Relaxed structures from a DFT study of S at the Σ27 (115)[1-10] symmetric tilt grain boundary in fcc Cu

They can include metastable forms and reference structures, such as a clean host or a free molecule. Learned potentials proposed many of the starting structures, and made any amorphous part.

A periodic cell (Cu215S), relaxed in r2SCAN with the first 30 atoms held:
216
Lattice="7.5851 0 0 0 13.1378 0 0 0 24.9664" pbc="T T T"
Cu 0 7.559 0.283
Cu 2.528 7.559 0.283
Cu 5.057 7.559 0.283
Cu 1.264 2.945 0.716
Cu 3.793 2.945 0.716
Cu 6.321 2.945 0.716
Cu 1.264 5.498 1.005
Cu 3.793 5.498 1.005
Cu 6.321 5.498 1.005
Cu 0 10.713 0.956
Cu 2.528 10.713 0.956
Cu 5.057 10.713 0.956
Cu 1.264 12.79 1.396
Cu 3.793 12.79 1.396
Cu 6.321 12.79 1.396
Cu 1.264 6.221 23.57
Cu 3.793 6.221 23.57
Cu 6.321 6.221 23.57
Cu 0 4.144 24.01
Cu 2.528 4.144 24.01
Cu 5.057 4.144 24.01
Cu 1.264 12.067 23.961
Cu 3.793 12.067 23.961
Cu 6.321 12.067 23.961
Cu 1.264 9.514 24.25
Cu 3.793 9.514 24.25
Cu 6.321 9.514 24.25
Cu 0 0.99 24.683
Cu 2.528 0.99 24.683
Cu 5.057 0.99 24.683
Cu 1.262 8.709 2.036
Cu 3.79 8.71 2.034
Cu 6.319 8.711 2.034
Cu 0.003 1.586 2.284
Cu 2.531 1.585 2.283
Cu 5.06 1.587 2.284
Cu 2.527 4.085 2.632
Cu 5.055 4.085 2.633
Cu 7.583 4.086 2.632
Cu 2.523 6.673 3.014
Cu 5.051 6.677 3.012
Cu 7.577 6.673 3.013
Cu 1.263 10.952 3.079
Cu 3.793 10.955 3.081
Cu 6.317 10.955 3.082
Cu 1.266 0.11 3.807
Cu 3.795 0.112 3.805
Cu 6.322 0.111 3.805
Cu 1.262 2.526 4.224
Cu 3.791 2.529 4.224
Cu 6.318 2.528 4.225
Cu 2.526 9.123 4.177
Cu 5.051 9.124 4.177
Cu 7.578 9.123 4.177
Cu 1.258 4.966 4.601
Cu 3.787 4.969 4.602
Cu 6.313 4.97 4.602
Cu 2.527 11.592 5.144
Cu 7.58 11.59 5.142
Cu 5.053 11.599 5.154
Cu 1.252 7.324 5.253
Cu 3.783 7.325 5.26
Cu 6.307 7.325 5.258
Cu 2.528 0.872 5.791
Cu 5.051 0.876 5.794
Cu 7.575 0.872 5.789
Cu 2.522 3.268 6.22
Cu 5.047 3.266 6.228
Cu 7.573 3.269 6.22
Cu 1.254 9.833 6.252
Cu 3.785 9.836 6.258
Cu 6.309 9.835 6.258
Cu 5.043 5.649 6.679
Cu 2.514 5.652 6.671
Cu 7.572 5.653 6.67
Cu 1.255 12.322 7.203
Cu 3.786 12.327 7.225
Cu 6.31 12.327 7.223
Cu 2.511 8.068 7.343
Cu 7.567 8.069 7.343
Cu 5.039 8.069 7.351
Cu 1.251 1.573 7.808
Cu 3.782 1.557 7.849
Cu 6.307 1.557 7.849
Cu 1.249 3.996 8.228
Cu 3.774 3.998 8.233
Cu 6.309 4 8.231
Cu 2.513 10.529 8.345
Cu 7.57 10.529 8.347
Cu 5.042 10.545 8.356
Cu 1.244 6.407 8.671
Cu 3.766 6.413 8.675
Cu 6.306 6.416 8.675
Cu 1.243 8.68 9.431
Cu 3.775 8.696 9.441
Cu 6.297 8.698 9.441
Cu 2.546 12.915 9.371
Cu 7.537 12.913 9.373
Cu 5.043 12.984 9.496
Cu 2.526 2.449 9.807
Cu 5.042 2.447 9.813
Cu 7.559 2.447 9.804
Cu 2.498 4.93 10.183
Cu 7.571 4.93 10.182
Cu 5.036 4.954 10.174
Cu 1.248 10.869 10.521
Cu 3.784 10.927 10.522
Cu 6.299 10.924 10.525
S 1.254 0.747 11.104
Cu 1.245 6.85 11.118
Cu 3.767 6.846 11.118
Cu 6.31 6.849 11.116
Cu 3.805 1.102 11.5
Cu 6.287 1.098 11.499
Cu 2.511 8.911 11.586
Cu 5.035 8.902 11.591
Cu 7.564 8.914 11.587
Cu 1.241 3.538 11.737
Cu 3.773 3.594 11.726
Cu 6.295 3.587 11.726
Cu 2.528 12.166 12.248
Cu 5.041 12.198 12.234
Cu 7.555 12.163 12.252
Cu 2.506 5.482 12.786
Cu 5.04 5.514 12.788
Cu 7.567 5.482 12.786
Cu 1.243 10.195 13.197
Cu 3.77 10.208 13.191
Cu 6.301 10.208 13.192
Cu 5.035 2.604 13.524
Cu 1.248 7.585 13.531
Cu 3.77 7.59 13.531
Cu 6.311 7.596 13.528
Cu 2.529 2.692 13.593
Cu 7.54 2.689 13.595
Cu 1.249 0.542 13.827
Cu 3.773 0.493 13.896
Cu 6.306 0.495 13.897
Cu 1.246 4.595 14.688
Cu 3.789 4.592 14.686
Cu 6.289 4.59 14.687
Cu 2.502 11.638 14.727
Cu 5.034 11.625 14.739
Cu 7.566 11.639 14.729
Cu 2.51 9.109 15.111
Cu 5.041 9.11 15.102
Cu 7.571 9.109 15.111
Cu 1.244 2.255 15.629
Cu 3.783 2.251 15.644
Cu 6.289 2.252 15.645
Cu 2.516 6.581 15.58
Cu 5.043 6.592 15.583
Cu 7.569 6.581 15.581
Cu 1.241 13.083 16.264
Cu 3.772 13.07 16.296
Cu 6.292 13.071 16.296
Cu 1.248 10.677 16.692
Cu 3.774 10.669 16.696
Cu 6.308 10.67 16.697
Cu 2.516 4.042 16.772
Cu 5.042 4.044 16.779
Cu 7.57 4.04 16.773
Cu 1.254 8.257 17.115
Cu 3.783 8.258 17.114
Cu 6.311 8.258 17.114
Cu 2.51 1.545 17.68
Cu 5.039 1.542 17.691
Cu 7.569 1.545 17.68
Cu 1.257 5.883 17.749
Cu 3.786 5.884 17.749
Cu 6.315 5.884 17.748
Cu 2.509 12.283 18.287
Cu 5.04 12.278 18.301
Cu 7.57 12.284 18.285
Cu 2.518 9.91 18.723
Cu 5.049 9.906 18.721
Cu 7.579 9.91 18.722
Cu 1.256 3.287 18.799
Cu 3.783 3.288 18.801
Cu 6.313 3.287 18.801
Cu 2.528 7.524 19.169
Cu 5.055 7.523 19.171
Cu 7.583 7.525 19.169
Cu 1.251 0.779 19.752
Cu 3.778 0.778 19.756
Cu 6.31 0.778 19.755
Cu 0 5.09 19.799
Cu 2.527 5.091 19.799
Cu 5.056 5.091 19.801
Cu 1.255 11.567 20.364
Cu 3.781 11.564 20.365
Cu 6.315 11.563 20.364
Cu 1.263 9.135 20.732
Cu 3.792 9.135 20.732
Cu 6.32 9.134 20.732
Cu 2.522 2.57 20.836
Cu 5.051 2.569 20.837
Cu 7.579 2.569 20.836
Cu 1.271 6.718 21.15
Cu 3.799 6.717 21.152
Cu 6.328 6.717 21.151
Cu 1.264 4.419 21.875
Cu 3.791 4.418 21.874
Cu 6.32 4.418 21.874
Cu 2.522 0.117 21.981
Cu 5.05 0.115 21.98
Cu 7.578 0.116 21.98
Cu 2.525 10.664 22.334
Cu 5.054 10.666 22.332
Cu 7.584 10.664 22.334
Cu 0.004 8.167 22.678
Cu 2.534 8.167 22.678
Cu 5.061 8.166 22.677
Cu 1.262 2.16 22.952
Cu 3.789 2.16 22.953
Cu 6.319 2.16 22.953

A periodic cell (Cu215S), relaxed in r2SCAN with the first 30 atoms held:
216
Lattice="7.5851 0 0 0 13.1378 0 0 0 24.9664" pbc="T T T"
Cu 0 7.559 0.283
Cu 2.528 7.559 0.283
Cu 5.057 7.559 0.283
Cu 1.264 2.945 0.716
Cu 3.793 2.945 0.716
Cu 6.321 2.945 0.716
Cu 1.264 5.498 1.005
Cu 3.793 5.498 1.005
Cu 6.321 5.498 1.005
Cu 0 10.713 0.956
Cu 2.528 10.713 0.956
Cu 5.057 10.713 0.956
Cu 1.264 12.79 1.396
Cu 3.793 12.79 1.396
Cu 6.321 12.79 1.396
Cu 1.264 6.221 23.57
Cu 3.793 6.221 23.57
Cu 6.321 6.221 23.57
Cu 0 4.144 24.01
Cu 2.528 4.144 24.01
Cu 5.057 4.144 24.01
Cu 1.264 12.067 23.961
Cu 3.793 12.067 23.961
Cu 6.321 12.067 23.961
Cu 1.264 9.514 24.25
Cu 3.793 9.514 24.25
Cu 6.321 9.514 24.25
Cu 0 0.99 24.683
Cu 2.528 0.99 24.683
Cu 5.057 0.99 24.683
Cu 1.262 8.718 2.026
Cu 3.792 8.719 2.028
Cu 6.317 8.718 2.03
Cu 0.003 1.593 2.285
Cu 2.53 1.592 2.285
Cu 5.059 1.592 2.287
Cu 2.526 4.094 2.634
Cu 5.055 4.094 2.634
Cu 7.582 4.094 2.634
Cu 2.523 6.683 3.006
Cu 5.05 6.682 3.01
Cu 7.579 6.683 3.006
Cu 1.263 10.971 3.086
Cu 3.79 10.971 3.083
Cu 6.321 10.971 3.083
Cu 1.265 0.131 3.812
Cu 3.792 0.132 3.81
Cu 6.323 0.132 3.81
Cu 1.261 2.549 4.228
Cu 3.789 2.548 4.228
Cu 6.317 2.549 4.228
Cu 2.524 9.135 4.159
Cu 5.051 9.138 4.166
Cu 7.58 9.133 4.157
Cu 1.257 4.991 4.603
Cu 3.784 4.985 4.604
Cu 6.314 4.985 4.604
Cu 5.053 11.625 5.147
Cu 3.778 7.344 5.249
Cu 6.313 7.343 5.25
Cu 2.529 11.624 5.153
Cu 7.577 11.624 5.151
Cu 1.253 7.349 5.254
Cu 2.528 0.916 5.797
Cu 5.051 0.905 5.797
Cu 7.574 0.917 5.796
Cu 2.517 3.305 6.23
Cu 5.046 3.289 6.236
Cu 7.576 3.307 6.229
Cu 6.309 9.85 6.225
Cu 1.254 9.853 6.217
Cu 3.787 9.851 6.227
Cu 2.512 5.69 6.676
Cu 5.043 5.676 6.668
Cu 7.572 5.692 6.677
Cu 1.253 12.395 7.184
Cu 3.789 12.377 7.225
Cu 6.308 12.378 7.226
Cu 2.509 8.109 7.349
Cu 5.041 8.091 7.333
Cu 7.571 8.109 7.351
Cu 1.253 1.632 7.846
Cu 3.783 1.605 7.86
Cu 6.309 1.607 7.861
Cu 3.775 4.034 8.238
Cu 6.304 4.035 8.237
Cu 1.247 4.065 8.236
Cu 2.532 10.549 8.264
Cu 7.552 10.548 8.267
Cu 5.043 10.559 8.315
Cu 3.776 6.442 8.669
Cu 6.297 6.442 8.669
Cu 1.244 6.485 8.69
Cu 3.772 8.721 9.43
Cu 6.301 8.719 9.433
Cu 2.546 13.132 9.422
Cu 7.547 13.129 9.427
Cu 1.244 8.788 9.48
Cu 5.046 13.022 9.477
Cu 2.511 2.495 9.838
Cu 5.042 2.475 9.839
Cu 7.573 2.496 9.839
Cu 2.506 4.977 10.188
Cu 5.035 4.966 10.185
Cu 7.562 4.98 10.188
S 1.255 11.32 10.234
Cu 3.793 10.964 10.465
Cu 6.29 10.961 10.468
Cu 1.246 6.895 11.106
Cu 3.785 6.887 11.101
Cu 6.289 6.887 11.101
Cu 1.253 1.149 11.529
Cu 3.778 1.075 11.481
Cu 6.311 1.076 11.486
Cu 2.526 8.898 11.627
Cu 7.549 8.895 11.628
Cu 5.037 8.978 11.557
Cu 1.242 3.648 11.767
Cu 3.772 3.615 11.756
Cu 6.297 3.618 11.758
Cu 2.503 12.126 12.216
Cu 5.042 12.147 12.206
Cu 7.581 12.127 12.216
Cu 2.515 5.558 12.779
Cu 5.037 5.558 12.779
Cu 7.561 5.56 12.779
Cu 3.773 10.185 13.223
Cu 6.3 10.186 13.222
Cu 1.245 10.131 13.283
Cu 2.507 2.468 13.461
Cu 5.035 2.457 13.456
Cu 7.563 2.468 13.461
Cu 1.249 7.596 13.541
Cu 3.787 7.61 13.533
Cu 6.297 7.61 13.531
Cu 1.248 0.372 13.879
Cu 3.769 0.365 13.866
Cu 6.311 0.364 13.868
Cu 1.246 4.45 14.556
Cu 3.776 4.443 14.556
Cu 6.301 4.443 14.556
Cu 2.507 11.56 14.77
Cu 5.035 11.563 14.777
Cu 7.564 11.561 14.769
Cu 2.523 9.045 15.149
Cu 7.56 9.044 15.149
Cu 5.043 9.059 15.14
Cu 2.518 6.469 15.529
Cu 5.044 6.471 15.531
Cu 7.57 6.469 15.53
Cu 1.245 2.177 15.585
Cu 3.773 2.173 15.579
Cu 6.303 2.172 15.58
Cu 1.24 13.019 16.303
Cu 3.767 13.02 16.299
Cu 6.299 13.019 16.299
Cu 2.517 3.998 16.684
Cu 5.044 3.995 16.682
Cu 7.572 3.999 16.684
Cu 1.249 10.61 16.722
Cu 3.776 10.613 16.725
Cu 6.308 10.612 16.725
Cu 1.254 8.173 17.108
Cu 3.785 8.175 17.112
Cu 6.309 8.175 17.111
Cu 2.511 1.517 17.658
Cu 5.039 1.517 17.656
Cu 7.567 1.517 17.659
Cu 1.259 5.81 17.737
Cu 3.789 5.808 17.739
Cu 6.315 5.809 17.738
Cu 2.513 12.244 18.302
Cu 5.041 12.246 18.3
Cu 7.569 12.243 18.303
Cu 1.255 3.28 18.743
Cu 3.784 3.28 18.745
Cu 6.311 3.28 18.745
Cu 2.518 9.861 18.733
Cu 5.049 9.862 18.73
Cu 7.577 9.859 18.731
Cu -0.001 7.472 19.163
Cu 2.527 7.473 19.163
Cu 5.057 7.474 19.166
Cu 1.251 0.763 19.737
Cu 3.78 0.764 19.737
Cu 6.308 0.763 19.739
Cu 0 5.054 19.809
Cu 2.527 5.055 19.808
Cu 5.056 5.055 19.808
Cu 1.256 11.544 20.367
Cu 3.784 11.544 20.366
Cu 6.312 11.544 20.367
Cu 1.263 9.108 20.735
Cu 3.792 9.109 20.734
Cu 6.32 9.109 20.734
Cu 2.522 2.566 20.805
Cu 5.051 2.566 20.805
Cu 7.58 2.566 20.804
Cu 1.271 6.697 21.154
Cu 3.799 6.697 21.153
Cu 6.328 6.696 21.154
Cu 1.264 4.402 21.882
Cu 3.792 4.402 21.88
Cu 6.32 4.401 21.881
Cu 2.522 0.106 21.967
Cu 5.05 0.106 21.966
Cu 7.578 0.106 21.968
Cu 2.527 10.655 22.333
Cu 5.055 10.655 22.334
Cu 7.583 10.655 22.334
Cu 0.004 8.159 22.68
Cu 2.534 8.159 22.68
Cu 5.062 8.159 22.68
Cu 1.262 2.148 22.936
Cu 3.791 2.148 22.937
Cu 6.319 2.147 22.937

A periodic cell (Cu215S), relaxed in r2SCAN with the first 30 atoms held:
216
Lattice="7.5851 0 0 0 13.1378 0 0 0 24.9664" pbc="T T T"
Cu 0 7.559 0.283
Cu 2.528 7.559 0.283
Cu 5.057 7.559 0.283
Cu 1.264 2.945 0.716
Cu 3.793 2.945 0.716
Cu 6.321 2.945 0.716
Cu 1.264 5.498 1.005
Cu 3.793 5.498 1.005
Cu 6.321 5.498 1.005
Cu 0 10.713 0.956
Cu 2.528 10.713 0.956
Cu 5.057 10.713 0.956
Cu 1.264 12.79 1.396
Cu 3.793 12.79 1.396
Cu 6.321 12.79 1.396
Cu 1.264 6.221 23.57
Cu 3.793 6.221 23.57
Cu 6.321 6.221 23.57
Cu 0 4.144 24.01
Cu 2.528 4.144 24.01
Cu 5.057 4.144 24.01
Cu 1.264 12.067 23.961
Cu 3.793 12.067 23.961
Cu 6.321 12.067 23.961
Cu 1.264 9.514 24.25
Cu 3.793 9.514 24.25
Cu 6.321 9.514 24.25
Cu 0 0.99 24.683
Cu 2.528 0.99 24.683
Cu 5.057 0.99 24.683
Cu 1.262 8.716 2.031
Cu 3.79 8.714 2.031
Cu 6.319 8.714 2.031
Cu 0.003 1.59 2.286
Cu 2.531 1.591 2.285
Cu 5.06 1.591 2.285
Cu 2.526 4.089 2.635
Cu 5.055 4.09 2.634
Cu 7.583 4.09 2.635
Cu 2.522 6.677 3.009
Cu 5.051 6.678 3.008
Cu 7.579 6.678 3.008
Cu 1.263 10.964 3.083
Cu 3.79 10.964 3.083
Cu 6.321 10.964 3.082
Cu 1.267 0.121 3.807
Cu 3.796 0.125 3.807
Cu 6.321 0.124 3.808
Cu 1.262 2.538 4.23
Cu 3.792 2.54 4.229
Cu 6.316 2.54 4.229
Cu 2.523 9.131 4.17
Cu 5.051 9.133 4.168
Cu 7.578 9.131 4.169
Cu 1.258 4.976 4.606
Cu 3.787 4.977 4.607
Cu 6.312 4.978 4.607
Cu 2.528 11.611 5.149
Cu 5.053 11.613 5.146
Cu 7.58 11.612 5.149
Cu 1.252 7.335 5.246
Cu 3.782 7.334 5.248
Cu 6.306 7.335 5.248
Cu 2.524 0.895 5.791
Cu 5.051 0.899 5.798
Cu 7.579 0.894 5.791
Cu 2.522 3.288 6.231
Cu 5.047 3.289 6.239
Cu 7.573 3.288 6.229
Cu 1.254 9.846 6.236
Cu 3.785 9.843 6.239
Cu 6.309 9.844 6.238
Cu 2.514 5.677 6.673
Cu 5.041 5.668 6.687
Cu 7.569 5.677 6.673
Cu 1.256 12.359 7.213
Cu 3.785 12.363 7.214
Cu 6.311 12.362 7.213
Cu 2.511 8.085 7.333
Cu 5.04 8.076 7.339
Cu 7.569 8.085 7.332
Cu 1.251 1.593 7.832
Cu 3.782 1.593 7.846
Cu 6.306 1.592 7.846
Cu 1.246 4.042 8.223
Cu 3.769 4.031 8.252
Cu 6.312 4.031 8.252
Cu 2.515 10.566 8.307
Cu 5.041 10.568 8.308
Cu 7.568 10.568 8.308
Cu 1.243 6.444 8.69
Cu 3.762 6.438 8.689
Cu 6.31 6.438 8.688
Cu 1.244 8.749 9.406
Cu 3.774 8.741 9.41
Cu 6.299 8.741 9.41
Cu 2.521 13.007 9.411
Cu 5.041 13.02 9.429
Cu 7.561 13.006 9.414
Cu 2.536 2.425 9.791
Cu 7.544 2.424 9.793
Cu 5.04 2.463 9.828
Cu 2.501 4.98 10.228
Cu 5.035 4.987 10.195
Cu 7.571 4.978 10.229
Cu 1.247 11.02 10.445
Cu 3.779 11.005 10.449
Cu 6.298 11.008 10.449
Cu 1.248 6.947 11.116
Cu 3.769 6.925 11.112
Cu 6.312 6.926 11.111
Cu 1.247 0.916 11.395
Cu 3.794 1.004 11.447
Cu 6.285 0.999 11.445
Cu 2.509 9.028 11.535
Cu 5.037 9.005 11.542
Cu 7.565 9.031 11.533
S 1.255 3.359 11.6
Cu 3.802 3.602 11.743
Cu 6.264 3.599 11.741
Cu 2.517 12.111 12.242
Cu 5.038 12.109 12.242
Cu 7.562 12.112 12.241
Cu 2.515 5.593 12.811
Cu 5.043 5.556 12.77
Cu 7.569 5.585 12.805
Cu 1.241 10.171 13.241
Cu 3.77 10.172 13.239
Cu 6.301 10.175 13.239
Cu 2.502 2.524 13.468
Cu 5.037 2.481 13.466
Cu 7.571 2.525 13.462
Cu 1.249 7.636 13.519
Cu 3.786 7.636 13.516
Cu 6.301 7.637 13.513
Cu 1.248 0.402 13.862
Cu 3.767 0.401 13.865
Cu 6.315 0.403 13.863
Cu 3.775 4.478 14.579
Cu 6.309 4.482 14.58
Cu 1.248 4.539 14.664
Cu 2.505 11.581 14.775
Cu 5.036 11.588 14.768
Cu 7.565 11.582 14.774
Cu 2.514 9.072 15.145
Cu 5.042 9.069 15.143
Cu 7.569 9.073 15.145
Cu 2.525 6.521 15.539
Cu 5.045 6.501 15.535
Cu 7.563 6.521 15.541
Cu 1.244 2.209 15.585
Cu 3.764 2.2 15.573
Cu 6.31 2.201 15.571
Cu 1.241 13.046 16.294
Cu 3.771 13.041 16.294
Cu 6.298 13.042 16.293
Cu 2.523 4.005 16.72
Cu 5.044 4.01 16.702
Cu 7.563 4.005 16.721
Cu 1.25 10.634 16.726
Cu 3.78 10.632 16.723
Cu 6.305 10.632 16.724
Cu 1.254 8.202 17.116
Cu 3.783 8.2 17.115
Cu 6.311 8.2 17.116
Cu 5.04 1.539 17.642
Cu 2.512 1.531 17.658
Cu 7.567 1.531 17.659
Cu 1.257 5.833 17.735
Cu 3.787 5.832 17.739
Cu 6.313 5.832 17.738
Cu 2.515 12.259 18.295
Cu 5.043 12.262 18.298
Cu 7.57 12.261 18.296
Cu 2.523 9.876 18.732
Cu 5.049 9.879 18.732
Cu 7.578 9.878 18.733
Cu 1.255 3.282 18.762
Cu 3.786 3.284 18.763
Cu 6.31 3.283 18.764
Cu 2.526 7.49 19.168
Cu 5.054 7.49 19.166
Cu 7.583 7.49 19.168
Cu 1.251 0.771 19.738
Cu 3.782 0.774 19.734
Cu 6.306 0.775 19.734
Cu -0.001 5.068 19.806
Cu 2.526 5.068 19.805
Cu 5.056 5.069 19.806
Cu 1.259 11.552 20.363
Cu 3.786 11.554 20.364
Cu 6.316 11.555 20.364
Cu 1.264 9.118 20.735
Cu 3.793 9.118 20.736
Cu 6.319 9.119 20.736
Cu 2.523 2.568 20.815
Cu 5.051 2.569 20.814
Cu 7.58 2.568 20.815
Cu 1.27 6.704 21.154
Cu 3.798 6.705 21.154
Cu 6.327 6.705 21.154
Cu 1.264 4.407 21.88
Cu 3.792 4.408 21.878
Cu 6.321 4.408 21.879
Cu 2.521 0.111 21.967
Cu 5.051 0.109 21.967
Cu 7.579 0.109 21.967
Cu 2.526 10.66 22.332
Cu 5.055 10.66 22.334
Cu 7.584 10.66 22.332
Cu 0.004 8.162 22.68
Cu 2.533 8.162 22.68
Cu 5.061 8.162 22.68
Cu 1.262 2.152 22.942
Cu 3.79 2.151 22.941
Cu 6.319 2.151 22.94

A periodic cell (Cu215S), relaxed in r2SCAN with the first 30 atoms held:
216
Lattice="7.5851 0 0 0 13.1378 0 0 0 24.9664" pbc="T T T"
Cu 0 7.559 0.283
Cu 2.528 7.559 0.283
Cu 5.057 7.559 0.283
Cu 1.264 2.945 0.716
Cu 3.793 2.945 0.716
Cu 6.321 2.945 0.716
Cu 1.264 5.498 1.005
Cu 3.793 5.498 1.005
Cu 6.321 5.498 1.005
Cu 0 10.713 0.956
Cu 2.528 10.713 0.956
Cu 5.057 10.713 0.956
Cu 1.264 12.79 1.396
Cu 3.793 12.79 1.396
Cu 6.321 12.79 1.396
Cu 1.264 6.221 23.57
Cu 3.793 6.221 23.57
Cu 6.321 6.221 23.57
Cu 0 4.144 24.01
Cu 2.528 4.144 24.01
Cu 5.057 4.144 24.01
Cu 1.264 12.067 23.961
Cu 3.793 12.067 23.961
Cu 6.321 12.067 23.961
Cu 1.264 9.514 24.25
Cu 3.793 9.514 24.25
Cu 6.321 9.514 24.25
Cu 0 0.99 24.683
Cu 2.528 0.99 24.683
Cu 5.057 0.99 24.683
Cu 1.262 8.729 2.015
Cu 3.79 8.726 2.016
Cu 6.319 8.728 2.016
Cu 0.003 1.599 2.286
Cu 2.533 1.597 2.287
Cu 5.06 1.598 2.287
Cu 2.526 4.1 2.633
Cu 5.056 4.1 2.634
Cu 7.584 4.102 2.635
Cu 2.523 6.688 2.994
Cu 5.051 6.689 2.996
Cu 7.58 6.689 2.992
Cu 1.263 10.983 3.089
Cu 3.792 10.983 3.088
Cu 6.322 10.983 3.089
Cu 1.265 0.146 3.81
Cu 3.795 0.145 3.812
Cu 6.325 0.146 3.81
Cu 2.524 9.137 4.136
Cu 5.052 9.137 4.136
Cu 7.581 9.137 4.137
Cu 1.262 2.567 4.228
Cu 3.79 2.569 4.229
Cu 6.317 2.568 4.228
Cu 1.259 5 4.606
Cu 3.786 5.001 4.602
Cu 6.316 5 4.607
Cu 6.311 7.35 5.226
Cu 1.255 7.35 5.226
Cu 3.781 7.353 5.235
Cu 2.524 11.65 5.156
Cu 5.055 11.65 5.156
Cu 7.582 11.652 5.159
Cu 2.523 0.952 5.785
Cu 5.053 0.952 5.785
Cu 7.581 0.953 5.786
Cu 2.518 3.336 6.239
Cu 5.046 3.336 6.239
Cu 7.575 3.339 6.237
Cu 1.255 9.857 6.178
Cu 3.783 9.855 6.18
Cu 6.311 9.856 6.177
Cu 2.515 5.709 6.682
Cu 5.044 5.708 6.682
Cu 7.573 5.715 6.687
Cu 1.259 12.445 7.203
Cu 3.785 12.437 7.196
Cu 6.31 12.446 7.202
Cu 2.508 8.113 7.305
Cu 5.048 8.113 7.304
Cu 7.57 8.117 7.306
Cu 1.251 1.678 7.838
Cu 3.78 1.669 7.838
Cu 6.309 1.678 7.837
Cu 2.517 10.618 8.213
Cu 5.043 10.618 8.213
Cu 7.57 10.625 8.202
Cu 1.245 4.096 8.262
Cu 3.775 4.087 8.268
Cu 6.306 4.095 8.263
Cu 1.246 6.507 8.702
Cu 3.773 6.493 8.683
Cu 6.301 6.505 8.701
Cu 1.261 8.834 9.348
Cu 3.774 8.808 9.34
Cu 6.289 8.832 9.349
Cu 7.571 0.007 9.378
Cu 2.521 13.135 9.375
Cu 5.038 13.136 9.378
Cu 2.51 2.511 9.837
Cu 5.04 2.514 9.836
Cu 7.567 2.516 9.837
Cu 2.498 5.042 10.226
Cu 5.04 5.043 10.224
Cu 7.563 5.044 10.229
Cu 3.777 11.134 10.325
Cu 1.256 11.191 10.303
Cu 6.301 11.187 10.307
Cu 3.772 7.016 11.098
Cu 1.263 7.019 11.169
Cu 6.281 7.015 11.166
Cu 1.257 1.01 11.436
Cu 3.778 1.002 11.441
Cu 6.297 1.014 11.44
S 7.563 9.034 11.398
Cu 2.554 9.166 11.435
Cu 4.991 9.164 11.436
Cu 1.241 3.585 11.737
Cu 3.768 3.59 11.735
Cu 6.295 3.589 11.737
Cu 2.506 12.04 12.225
Cu 5.048 12.038 12.228
Cu 7.571 12.119 12.226
Cu 2.519 5.542 12.728
Cu 5.027 5.542 12.726
Cu 7.566 5.522 12.728
Cu 1.227 10.042 13.239
Cu 6.315 10.039 13.24
Cu 3.771 10.102 13.273
Cu 2.505 2.41 13.418
Cu 5.032 2.411 13.418
Cu 7.561 2.419 13.422
Cu 3.778 7.588 13.518
Cu 1.261 7.445 13.694
Cu 6.294 7.443 13.691
Cu 3.775 0.32 13.848
Cu 1.251 0.333 13.859
Cu 6.299 0.334 13.86
Cu 1.248 4.426 14.516
Cu 3.773 4.406 14.507
Cu 6.298 4.426 14.515
Cu 2.488 11.507 14.752
Cu 5.051 11.505 14.753
Cu 7.56 11.509 14.75
Cu 2.511 9 15.165
Cu 5.043 9.001 15.164
Cu 7.569 8.998 15.188
Cu 3.769 2.145 15.549
Cu 1.242 2.153 15.55
Cu 6.298 2.153 15.551
Cu 2.534 6.406 15.593
Cu 5.023 6.406 15.594
Cu 7.571 6.398 15.624
Cu 1.237 12.992 16.279
Cu 3.767 12.979 16.268
Cu 6.297 12.99 16.281
Cu 2.513 3.976 16.657
Cu 5.041 3.975 16.658
Cu 7.57 3.973 16.661
Cu 1.247 10.586 16.728
Cu 3.776 10.579 16.715
Cu 6.304 10.586 16.729
Cu 1.259 8.142 17.14
Cu 3.783 8.143 17.131
Cu 6.305 8.142 17.141
Cu 2.513 1.496 17.627
Cu 5.035 1.497 17.626
Cu 7.567 1.5 17.63
Cu 1.259 5.766 17.773
Cu 3.786 5.768 17.776
Cu 6.31 5.766 17.774
Cu 2.514 12.228 18.285
Cu 5.038 12.228 18.286
Cu 7.569 12.228 18.288
Cu 1.257 3.255 18.731
Cu 3.782 3.261 18.73
Cu 6.309 3.257 18.731
Cu 2.521 9.843 18.733
Cu 5.046 9.843 18.733
Cu 7.576 9.84 18.732
Cu 7.581 7.448 19.179
Cu 2.528 7.451 19.182
Cu 5.051 7.45 19.182
Cu 1.252 0.753 19.715
Cu 3.779 0.754 19.718
Cu 6.307 0.753 19.715
Cu 2.526 5.025 19.83
Cu 5.056 5.024 19.831
Cu 7.584 5.021 19.826
Cu 1.256 11.534 20.355
Cu 3.784 11.535 20.358
Cu 6.312 11.534 20.356
Cu 1.262 9.099 20.736
Cu 3.79 9.099 20.738
Cu 6.318 9.098 20.736
Cu 2.523 2.55 20.8
Cu 7.579 2.549 20.799
Cu 5.05 2.551 20.799
Cu 1.269 6.681 21.161
Cu 3.798 6.681 21.165
Cu 6.327 6.68 21.162
Cu 1.262 4.385 21.89
Cu 3.792 4.385 21.89
Cu 6.321 4.384 21.89
Cu 2.522 0.099 21.955
Cu 5.05 0.1 21.954
Cu 7.579 0.098 21.955
Cu 2.525 10.655 22.33
Cu 5.054 10.655 22.331
Cu 7.582 10.654 22.329
Cu 0.004 8.157 22.68
Cu 2.532 8.157 22.681
Cu 5.061 8.156 22.681
Cu 1.262 2.136 22.934
Cu 3.79 2.137 22.935
Cu 6.318 2.136 22.934
